Relaxed crystal structures

Cu2ZnSiSeS3 (Cm), relaxed in r2SCAN+rVV10:
{"group": "Cm", "cell": {"a": 7.495, "b": 7.427, "c": 6.468, "beta": 125.02}, "sites": [["Cu", "4b", 0, 0.2339, 0], ["Zn", "2a", 0.4937, 0, 0.4799], ["Si", "2a", 0.9833, 0, 0.4816], ["Se", "2a", 0.3548, 0, 0.7414], ["S", "2a", 0.8752, 0, 0.7258], ["S", "4b", 0.3672, 0.2668, 0.2387]]}

Cu2ZnGeTeS3 (Cm), relaxed in r2SCAN+rVV10:
{"group": "Cm", "cell": {"a": 7.753, "b": 7.618, "c": 6.667, "beta": 124.89}, "sites": [["Cu", "4b", 0, 0.219, 0], ["Zn", "2a", 0.4902, 0, 0.4559], ["Ge", "2a", 0.9675, 0, 0.4669], ["Te", "2a", 0.3684, 0, 0.7471], ["S", "2a", 0.8578, 0, 0.7162], ["S", "4b", 0.3558, 0.2595, 0.2166]]}

Cu2CdSiTeS3 (Cm), relaxed in r2SCAN+rVV10:
{"group": "Cm", "cell": {"a": 7.968, "b": 7.907, "c": 6.518, "beta": 125.8}, "sites": [["Cu", "4b", 0, 0.2239, 0], ["Cd", "2a", 0.4885, 0, 0.4547], ["Si", "2a", 0.9609, 0, 0.4617], ["Te", "2a", 0.3456, 0, 0.7517], ["S", "2a", 0.881, 0, 0.7248], ["S", "4b", 0.3484, 0.2831, 0.2132]]}

Ag2ZnSiTeS3 (Cm), relaxed in r2SCAN+rVV10:
{"group": "Cm", "cell": {"a": 7.81, "b": 7.499, "c": 7.222, "beta": 122.3}, "sites": [["Ag", "4b", 0, 0.2026, 0], ["Zn", "2a", 0.4861, 0, 0.4688], ["Si", "2a", 0.967, 0, 0.4673], ["Te", "2a", 0.3448, 0, 0.7269], ["S", "2a", 0.8406, 0, 0.6649], ["S", "4b", 0.3764, 0.2681, 0.2592]]}

Ag2ZnSiTeS3 (P1), relaxed in r2SCAN+rVV10:
{"group": "P1", "cell": {"a": 5.716, "b": 5.999, "c": 6.751, "alpha": 118.46, "beta": 114.85, "gamma": 90.19}, "sites": [["Ag", "1a", 0, 0, 0], ["Ag", "1a", 0.2208, 0.8281, 0.5836], ["Zn", "1a", 0.7747, 0.2545, 0.5397], ["Si", "1a", 0.5261, 0.5319, 0.0238], ["Te", "1a", 0.4231, 0.4374, 0.305], ["S", "1a", 0.8431, 0.8802, 0.2537], ["S", "1a", 0.1678, 0.5904, 0.7925], ["S", "1a", 0.6297, 0.1993, 0.7936]]}

Ag2ZnSiSeS3 (Cm), relaxed in r2SCAN+rVV10:
{"group": "Cm", "cell": {"a": 7.553, "b": 7.417, "c": 7.129, "beta": 121.88}, "sites": [["Ag", "4b", 0, 0.2228, 0], ["Zn", "2a", 0.4915, 0, 0.4854], ["Si", "2a", 0.9867, 0, 0.4852], ["Se", "2a", 0.3408, 0, 0.7182], ["S", "2a", 0.8571, 0, 0.6883], ["S", "4b", 0.3863, 0.2674, 0.2749]]}
